Relaxed surfaces of W3Te2Se4 (Cm)

Miller indices refer to the conventional cell with roughly a = 5.9 Å, b = 10.2 Å, c = 7.1 Å, beta = 107.0°. A slab's termination, or an adsorbate's site, needn't be the most stable one. Unless it was free, the lattice is the bulk crystal's, which may come from another functional.

A (001) slab (8 Se, 4 Te and 6 W atoms), relaxed in r2SCAN+rVV10 with the first 6 atoms held:
18
Lattice="5.8593 0 0 2.9296 5.0781 0 0 0 25.1394" pbc="T T F"
Se 6.657 1.694 10.825
Se 3.728 3.384 10.825
Te 3.739 0 10.944
Te 1.645 0 14.195
Se 4.581 1.698 14.314
Se 7.511 3.38 14.314
Te 3.731 0 7.363
Se 6.661 1.694 7.492
Se 3.731 3.384 7.492
W 5.782 0 9.155
W 2.706 1.774 9.158
W 5.636 3.304 9.158
W 3.699 0 15.978
W 6.484 1.776 15.986
W 3.555 3.302 15.986
Se 4.578 1.691 17.647
Se 7.508 3.387 17.647
Te 1.652 0 17.776

A (010) slab (24 Se, 12 Te and 18 W atoms), relaxed in r2SCAN+rVV10:
54
Lattice="5.8593 0 0 -1.6964 13.6503 0 0 0 29.9742" pbc="T T F"
Te 1.494 6.834 6.369
Te 0.751 0.007 7.729
W 3.514 6.823 7.965
Se 1.306 11.959 8.938
Se 2.995 1.698 8.955
Se 4.956 5.13 9.006
Se -0.905 8.507 9.022
W 1.34 6.821 9.144
W 4.702 0.004 9.378
W 0.033 13.643 10.514
Se 2.031 5.086 10.731
Se 2.04 8.538 10.743
Se -0.038 1.755 10.808
W 3.917 6.806 10.783
Se 4.115 11.889 10.797
Te 2.852 1.698 12.378
W 1.137 6.81 12.435
Te 1.165 11.936 12.369
W 3.308 13.646 12.448
Te 4.967 4.998 12.477
Te -0.896 8.615 12.476
Se 2.021 5.142 14.147
Se 2.025 8.476 14.146
Se 4.103 11.951 14.148
Se -0.053 1.673 14.158
W 3.937 6.807 14.234
W 0.123 13.634 14.242
W 0.972 6.809 15.732
W 3.089 13.632 15.74
Se 2.874 1.651 15.828
Se 4.951 5.126 15.826
Se -0.901 8.498 15.816
Se 1.173 11.967 15.828
Te -0.048 1.79 17.498
W 4.157 6.821 17.526
Te 4.118 11.823 17.498
W 0.289 13.635 17.539
Te 2.013 5.111 17.605
Te 2.004 8.523 17.596
Se 2.888 1.713 19.231
Se 4.964 5.064 19.177
Se -0.886 8.58 19.166
Se 1.183 11.912 19.244
W 3.069 13.631 19.191
W 0.882 6.818 19.46
W 3.854 6.829 20.596
W 0.492 13.646 20.83
Se -0.057 1.682 20.952
Se 2.154 5.134 21.037
Se 2.147 8.523 21.019
Se 4.108 11.956 20.968
W 2.666 13.648 22.009
Te -0.097 6.832 22.246
Te 2.342 0.009 23.605

A (011) slab (32 Se, 16 Te and 24 W atoms), relaxed in r2SCAN+rVV10 with the first 28 atoms held:
72
Lattice="11.7185 0 0 2.0814 12.2364 0 0 0 26.2038" pbc="T T F"
Se 3.733 2.745 11.248
Se 9.592 2.745 11.248
Se 2.879 8.903 11.182
Se 8.739 8.903 11.182
W 2.855 0.408 11.682
W 8.714 0.408 11.682
Se 5.809 10.305 12.125
Se 11.668 10.305 12.125
Se 0.804 4.141 12.186
Se 6.663 4.141 12.186
W 5.635 1.878 12.679
W 11.494 1.878 12.679
Te 3.726 5.617 13.035
Te 9.586 5.617 13.035
Te 2.89 11.645 13.169
Te 8.75 11.645 13.169
W 2.705 3.144 13.53
W 8.564 3.144 13.53
Se 3.728 0.881 14.015
Se 9.587 0.881 14.015
Se 6.663 6.96 14.081
Se 12.522 6.96 14.081
W 5.785 4.623 14.514
W 11.644 4.623 14.514
Se 0.798 2.284 14.957
Se 6.657 2.284 14.957
Se 3.733 8.356 15.019
Se 9.592 8.356 15.019
Se 5.601 5.567 6.758
Se 11.461 5.567 6.758
Te 5.837 9.429 7.238
Te 11.696 9.429 7.238
W 4.757 7.175 8.096
W 10.616 7.175 8.096
Se 2.911 10.78 8.402
Se 8.77 10.78 8.402
Se 2.641 6.202 8.616
Se 8.5 6.202 8.616
W 1.99 8.515 8.927
W 7.85 8.515 8.927
Se 5.806 12.14 9.357
Se 11.665 12.14 9.357
W 4.796 9.852 9.816
W 10.656 9.852 9.816
Te 0.804 1.414 10.195
Te 6.663 1.414 10.195
Te 5.863 7.312 10.419
Te 11.722 7.312 10.419
W 7.726 11.177 10.692
W 13.585 11.177 10.692
W 2.714 6.082 15.516
W 8.574 6.082 15.516
Te 6.686 9.936 15.801
Te 12.545 9.936 15.801
Te 3.737 3.61 16.008
Te 9.596 3.61 16.008
W 5.639 7.397 16.392
W 11.498 7.397 16.392
Se 6.653 5.112 16.843
Se 12.512 5.112 16.843
W 2.832 8.734 17.277
W 8.691 8.734 17.277
Se 3.465 11.045 17.617
Se 9.324 11.045 17.617
Se 3.754 6.471 17.806
Se 9.613 6.471 17.806
W 5.581 10.067 18.125
W 11.44 10.067 18.125
Te 6.679 7.815 18.97
Te 12.539 7.815 18.97
Se 6.423 11.665 19.478
Se 12.283 11.665 19.478

A (201) slab (40 Se, 20 Te and 30 W atoms), relaxed in r2SCAN+rVV10 with the first 36 atoms held:
90
Lattice="9.8732 0 0 0.574 17.4196 0 0 0 26.5474" pbc="T T F"
Se 3.533 1.827 12.093
Se 5.275 4.733 12.093
Se 8.756 10.537 12.093
Se 0.626 13.443 12.093
Te 6.939 7.681 12.173
Te 2.289 16.391 12.173
Te 8.278 0.956 12.409
Te 3.629 9.666 12.409
Se 9.938 3.902 12.485
Se 1.812 6.815 12.485
Se 5.288 12.612 12.485
Se 7.035 15.525 12.485
W 5.609 0.486 12.645
W 7.436 3.533 12.645
W 0.959 9.196 12.645
W 2.787 12.243 12.645
W 9.216 6.315 12.761
W 4.566 15.025 12.761
Te 5.814 2.435 14.534
Se 7.631 5.29 14.454
Se 9.374 8.196 14.454
Te 1.164 11.144 14.534
Se 2.982 14 14.454
Se 4.724 16.906 14.454
Se 0.687 1.568 14.846
Te 2.504 4.42 14.77
Se 4.164 7.365 14.846
Se 5.91 10.278 14.846
Te 7.728 13.129 14.77
Se 9.387 16.075 14.846
W 9.707 3.949 15.006
W 1.662 6.996 15.006
W 5.058 12.659 15.006
W 6.885 15.706 15.006
W 8.091 1.069 15.122
W 3.441 9.779 15.122
Se 1.273 2.795 6.165
Se 6.497 11.505 6.165
Te 4.338 7.613 6.435
Te 9.562 16.323 6.435
Te 5.119 2.894 7.532
Te 0.469 11.603 7.532
Se 8.651 8.57 7.698
Se 4.001 17.28 7.698
Se 7.149 5.597 7.797
Se 2.5 14.306 7.797
W 2.5 2.141 7.929
W 7.724 10.851 7.929
W 4.707 5.568 8.076
W 9.931 14.278 8.076
W 6.284 7.901 8.293
W 1.635 16.611 8.293
Te 2.766 4.313 9.588
Te 7.989 13.023 9.588
Se 1.075 1.272 9.741
Se 6.298 9.982 9.741
Se 4.627 7.092 9.988
Se 9.85 15.802 9.988
Se 5.815 0.484 10.097
Se 7.525 3.32 10.12
Te 9.403 6.237 10.063
Se 1.166 9.194 10.097
Se 2.875 12.03 10.12
Te 4.754 14.947 10.063
W 3.324 0.108 10.271
W 6.725 5.725 10.282
W 8.547 8.818 10.271
W 2.075 14.435 10.282
W 5.049 2.88 10.355
W 0.399 11.59 10.355
Se 6.521 0.062 16.848
Se 1.872 8.771 16.848
Se 8.205 2.942 16.898
Te 9.778 5.968 16.891
Se 3.555 11.652 16.898
Te 5.128 14.678 16.891
W 0.552 2.068 17.217
Se 4.564 4.945 17.211
W 5.776 10.778 17.217
Se 9.788 13.655 17.211
W 2.012 4.461 17.336
W 3.804 7.275 17.298
W 7.235 13.171 17.336
W 9.028 15.984 17.298
Te 6.054 8.285 18.221
Te 1.405 16.994 18.221
Se 2.135 2.709 18.96
Se 7.359 11.419 18.96
Se 2.382 6.344 19.084
Se 7.606 15.054 19.084
